Relaxed point defects in Co3B (Pnma)

Each is one defect in a periodic cell, named by the atoms that it adds and removes. Nearby atoms may have rearranged, and its site needn't be the most stable one. Unless it was free, the lattice is the bulk crystal's, which may come from another functional.

One interstitial H atom (B16Co48H, net moment 68.1 μB), relaxed in r2SCAN with the lattice free:
65
Lattice="0.0563 -0.0063 -8.8176 -4.9656 -6.6028 -22.0161 -4.9722 6.5762 -22.0065" pbc="T T T"
Co -8.994 0.359 -45.606
B -7.989 1.612 -44.34
Co -8.334 -0.418 -43.394
Co -7.497 -1.678 -41.283
Co -9.021 0.361 -41.188
B -8.015 1.605 -39.925
Co -8.357 -0.422 -38.98
Co -7.329 1.614 -38.031
Co -7.533 -1.681 -36.883
Co -6.504 -3.716 -35.932
Co -6.504 0.355 -35.933
Co -6.506 2.878 -35.935
B -6.847 -1.672 -34.989
Co -5.841 -2.932 -33.725
Co -5.84 -0.428 -33.726
Co -5.852 3.655 -33.729
Co -7.364 1.611 -33.631
B -5.523 -4.97 -32.775
B -5.539 1.593 -32.805
Co -6.53 -3.707 -31.524
Co -6.527 0.351 -31.52
Co -6.553 2.864 -31.541
Co -5.07 4.943 -31.483
B -6.872 -1.679 -30.574
Co -4.788 -4.967 -30.254
Co -5.865 -2.932 -29.307
Co -5.867 -0.426 -29.308
Co -5.859 3.675 -29.309
B -5.549 -4.971 -28.382
B -5.549 1.626 -28.37
Co -5.08 -1.675 -27.081
Co -5.084 4.912 -27.065
Co -4.809 -4.968 -25.826
Co -4.812 1.624 -25.833
B -4.34 -1.672 -24.526
B -4.346 4.91 -24.528
Co -4.024 -3.711 -23.601
Co -4.03 0.362 -23.593
Co -4.036 2.861 -23.589
Co -5.101 -1.676 -22.654
B -3.007 1.6 -22.327
H -4.976 3.271 -22.04
Co -3.359 -2.937 -21.384
Co -3.357 -0.412 -21.378
Co -4.825 1.592 -21.415
Co -3.343 3.672 -21.356
B -4.366 -1.674 -20.132
B -4.356 4.942 -20.093
Co -2.544 -1.673 -19.28
Co -4.048 -3.712 -19.183
Co -4.052 0.374 -19.187
Co -4.044 2.88 -19.168
B -3.041 1.621 -17.915
Co -3.385 -2.928 -16.976
Co -3.398 -0.404 -16.972
Co -3.39 3.658 -16.963
Co -2.368 1.626 -16.013
Co -2.555 -1.667 -14.878
Co -1.525 0.363 -13.919
B -1.883 -1.661 -12.976
Co -0.872 -0.415 -11.704
Co -2.379 1.632 -11.611
Co -1.566 0.371 -9.514
B -1.916 -1.64 -8.565
Co -0.894 -0.402 -7.299

One interstitial C atom (B16CCo48, net moment 66.1 μB), relaxed in r2SCAN with the lattice free:
65
Lattice="0.0365 -0.0123 8.8371 5.0227 6.6268 -22.0809 -5.0403 6.5787 22.0623" pbc="T T T"
Co 4.102 6.245 -16.156
Co 3.453 7.019 -13.937
B 3.114 4.959 -12.968
Co 4.152 6.227 -11.752
Co 2.665 8.269 -11.723
Co 2.398 4.95 -10.499
Co 3.464 7.004 -9.554
B 3.187 5.024 -8.68
Co 2.651 8.27 -7.258
Co 2.36 5.021 -6.002
B 1.924 8.261 -4.753
Co 1.598 6.21 -3.802
Co 1.606 10.305 -3.792
Co 1.581 3.696 -3.74
B 0.6 4.959 -2.494
B 0.582 11.567 -2.522
Co 0.931 2.915 -1.551
Co 0.974 6.981 -1.58
Co 0.94 9.506 -1.597
B 1.94 8.245 -0.302
Co 0.114 1.654 0.549
Co 0.108 8.236 0.531
Co 1.655 3.745 0.628
Co 1.636 6.222 0.623
Co 1.619 10.285 0.608
B 0.573 5.017 1.894
B 0.618 11.54 1.887
Co 0.945 6.995 2.839
Co 0.949 9.517 2.84
Co 0.928 2.873 2.913
Co -0.11 4.939 3.803
Co -0.056 11.565 3.78
Co 0.098 1.625 4.98
Co 0.153 8.251 4.957
Co -0.885 10.317 5.847
Co -0.906 3.673 5.92
Co -0.902 6.195 5.922
B -0.575 1.65 6.873
B -0.531 8.173 6.866
Co -1.594 6.968 8.138
Co -1.613 9.445 8.133
Co -1.576 2.905 8.153
Co -0.066 4.954 8.23
Co -0.071 11.536 8.211
B -1.898 4.944 9.063
Co -0.932 6.209 10.341
Co -0.889 10.275 10.311
Co -0.898 3.684 10.358
B -0.539 1.623 11.282
B -0.558 8.231 11.254
Co -2.659 4.933 11.646
Co -1.538 9.494 12.5
Co -1.563 2.885 12.552
Co -1.556 6.98 12.562
B -1.881 4.929 13.514
Co -2.318 8.169 14.762
C -2.499 9.884 15.411
Co -2.609 4.92 16.018
B -3.145 8.166 17.44
Co -3.422 6.186 18.315
Co -2.355 8.24 19.26
Co -4.11 6.963 20.512
B -3.071 8.231 21.728
Co -3.41 6.17 22.697
Co -4.059 6.945 24.917

One interstitial N atom (B16Co48N, net moment 66.4 μB), relaxed in r2SCAN with the lattice free:
65
Lattice="0.0378 -0.0128 8.8383 5.0172 6.6268 -22.0836 -5.0409 6.5809 22.0641" pbc="T T T"
Co 4.085 6.24 -16.154
Co 3.44 7.012 -13.937
B 3.104 4.959 -12.947
Co 4.154 6.223 -11.75
Co 2.663 8.265 -11.725
Co 2.397 4.942 -10.507
Co 3.457 6.998 -9.555
B 3.183 5.025 -8.691
Co 2.637 8.267 -7.249
Co 2.335 5.007 -5.976
B 1.915 8.258 -4.754
Co 1.586 6.205 -3.8
Co 1.592 10.301 -3.787
Co 1.572 3.689 -3.735
B 0.595 4.953 -2.484
B 0.569 11.566 -2.524
Co 0.979 6.972 -1.574
Co 0.935 9.499 -1.595
Co 0.919 2.916 -1.534
B 1.935 8.242 -0.294
Co 0.101 8.231 0.529
Co 0.11 1.648 0.555
Co 1.639 3.746 0.634
Co 1.637 6.217 0.631
Co 1.61 10.281 0.61
B 0.55 5.032 1.889
B 0.614 11.535 1.894
Co 0.934 6.99 2.844
Co 0.939 9.513 2.845
Co 0.925 2.858 2.907
Co -0.114 4.931 3.803
Co -0.064 11.561 3.787
Co 0.092 1.621 4.983
Co 0.143 8.252 4.967
Co -0.91 3.67 5.925
Co -0.905 6.192 5.926
Co -0.896 10.324 5.863
B -0.585 1.648 6.876
B -0.521 8.15 6.881
Co -1.608 6.965 8.139
Co -1.61 9.437 8.136
Co -1.581 2.901 8.16
Co -0.072 4.951 8.241
Co -0.081 11.535 8.215
B -1.906 4.94 9.063
Co -0.95 6.211 10.344
Co -0.89 10.267 10.304
Co -0.906 3.683 10.364
B -0.54 1.617 11.294
B -0.566 8.229 11.254
Co -1.543 9.494 12.505
Co -1.564 2.881 12.556
Co -1.558 6.977 12.57
B -1.886 4.925 13.524
Co -2.306 8.175 14.746
N -2.506 9.882 15.417
Co -2.609 4.916 16.019
B -3.154 8.157 17.461
Co -3.428 6.184 18.325
Co -2.368 8.241 19.277
Co -2.634 4.917 20.495
Co -4.125 6.96 20.519
B -3.075 8.224 21.717
Co -3.411 6.171 22.707
Co -4.056 6.942 24.924

One interstitial F atom (B16Co48F, net moment 70 μB), relaxed in r2SCAN with the lattice free:
65
Lattice="0.0703 0.029 8.8677 4.9855 6.5132 -22.1045 -5.0094 6.6784 22.1484" pbc="T T T"
Co 4.074 6.116 -16.131
Co 3.45 6.962 -13.895
B 3.108 4.903 -12.874
Co 4.147 6.175 -11.697
Co 3.437 6.926 -9.492
B 3.157 4.917 -8.642
Co 2.66 8.199 -7.244
Co 2.289 5.13 -5.809
B 1.938 8.239 -4.651
Co 1.615 3.66 -3.753
Co 1.6 6.211 -3.72
Co 1.647 10.282 -3.726
Co 2.66 8.233 -2.765
B 0.602 4.903 -2.505
B 0.637 11.568 -2.416
Co 0.899 2.896 -1.581
Co 2.433 4.923 -1.618
Co 0.94 6.962 -1.5
Co 0.948 9.486 -1.47
B 1.944 8.211 -0.242
Co 1.471 3.738 0.495
Co 0.155 1.644 0.591
Co 1.65 6.169 0.716
Co 0.15 8.216 0.667
Co 1.608 10.281 0.731
B 0.546 4.994 1.946
B 0.612 11.557 1.976
Co 0.922 7.02 2.925
Co 0.965 9.525 2.948
Co 0.748 2.894 2.981
Co -0.084 4.968 3.88
Co -0.032 11.577 3.887
Co 0.085 1.644 5.011
Co 0.136 8.254 5.019
Co -0.696 10.327 5.918
Co -0.913 3.696 5.95
Co -0.869 6.201 5.973
B -0.559 1.664 6.923
B -0.494 8.227 6.953
Co -1.555 2.94 8.168
Co -0.097 5.006 8.232
Co -1.597 7.052 8.182
Co -0.103 11.578 8.307
Co -1.419 9.483 8.404
B -1.892 5.011 9.14
Co -0.896 3.736 10.368
Co -0.888 6.26 10.398
Co -2.38 8.298 10.516
Co -0.847 10.326 10.479
B -0.585 1.653 11.315
B -0.549 8.318 11.403
Co -2.607 4.988 11.664
Co -1.595 2.94 12.625
Co -1.547 7.011 12.619
Co -1.563 9.561 12.651
B -1.885 4.983 13.55
Co -2.236 8.092 14.708
F -2.478 9.95 15.523
Co -2.607 5.023 16.142
B -3.105 8.305 17.54
Co -3.384 6.295 18.39
Co -4.094 7.046 20.595
B -3.055 8.319 21.772
Co -3.397 6.26 22.793
Co -4.022 7.106 25.03

One interstitial O atom (B16Co48O, net moment 69.5 μB), relaxed in r2SCAN with the lattice free:
65
Lattice="0.0804 -0.0132 8.8487 4.9631 6.6405 -22.0843 -4.9396 6.555 22.0647" pbc="T T T"
Co 4.079 6.259 -16.149
Co 3.426 7.02 -13.925
B 3.1 4.959 -12.981
Co 4.086 6.225 -11.719
Co 2.636 8.274 -11.695
Co 2.354 4.974 -10.404
Co 3.425 7.029 -9.493
B 3.121 4.972 -8.526
Co 2.665 8.277 -7.253
Co 2.405 4.959 -5.996
B 1.949 8.264 -4.723
Co 1.645 6.206 -3.756
Co 1.616 10.297 -3.764
Co 1.618 3.692 -3.74
B 0.627 4.937 -2.481
B 0.623 11.578 -2.503
Co 0.911 2.932 -1.54
Co 0.985 7.01 -1.53
Co 0.998 9.54 -1.538
B 1.97 8.277 -0.268
Co 0.117 1.655 0.571
Co 0.155 8.275 0.588
Co 1.633 3.703 0.665
Co 1.644 6.216 0.676
Co 1.68 10.314 0.672
B 0.649 4.953 1.932
B 0.566 11.477 1.903
Co 1 2.895 2.891
Co 0.991 6.976 2.9
Co 0.961 9.503 2.881
Co -0.004 4.931 3.841
Co -0.052 11.55 3.842
Co 0.111 1.664 4.994
Co 0.183 8.241 4.973
Co -0.892 3.7 5.944
Co -0.733 6.186 5.898
Co -0.83 10.288 5.935
B -0.542 1.642 6.902
B -0.435 8.314 6.912
Co -1.549 9.477 8.144
Co -1.526 2.892 8.17
Co -0.025 11.516 8.228
Co -0.01 4.94 8.264
Co -1.427 7.018 8.254
B -1.85 4.926 9.195
Co -0.804 3.663 10.375
Co -0.8 6.2 10.374
Co -0.868 10.251 10.353
Co -2.329 8.215 10.455
B -0.52 1.658 11.316
B -0.493 8.213 11.319
Co -2.583 4.948 11.596
Co -1.511 2.903 12.575
Co -1.494 6.958 12.571
Co -1.485 9.493 12.579
B -1.793 4.901 13.429
Co -2.171 8.337 14.682
O -2.416 6.575 15.45
Co -2.661 4.813 16.218
B -3.039 8.249 17.471
Co -3.339 6.192 18.328
Co -4.032 6.95 20.526
B -2.983 8.224 21.705
Co -3.405 6.132 22.646
Co -4.099 6.965 25.001
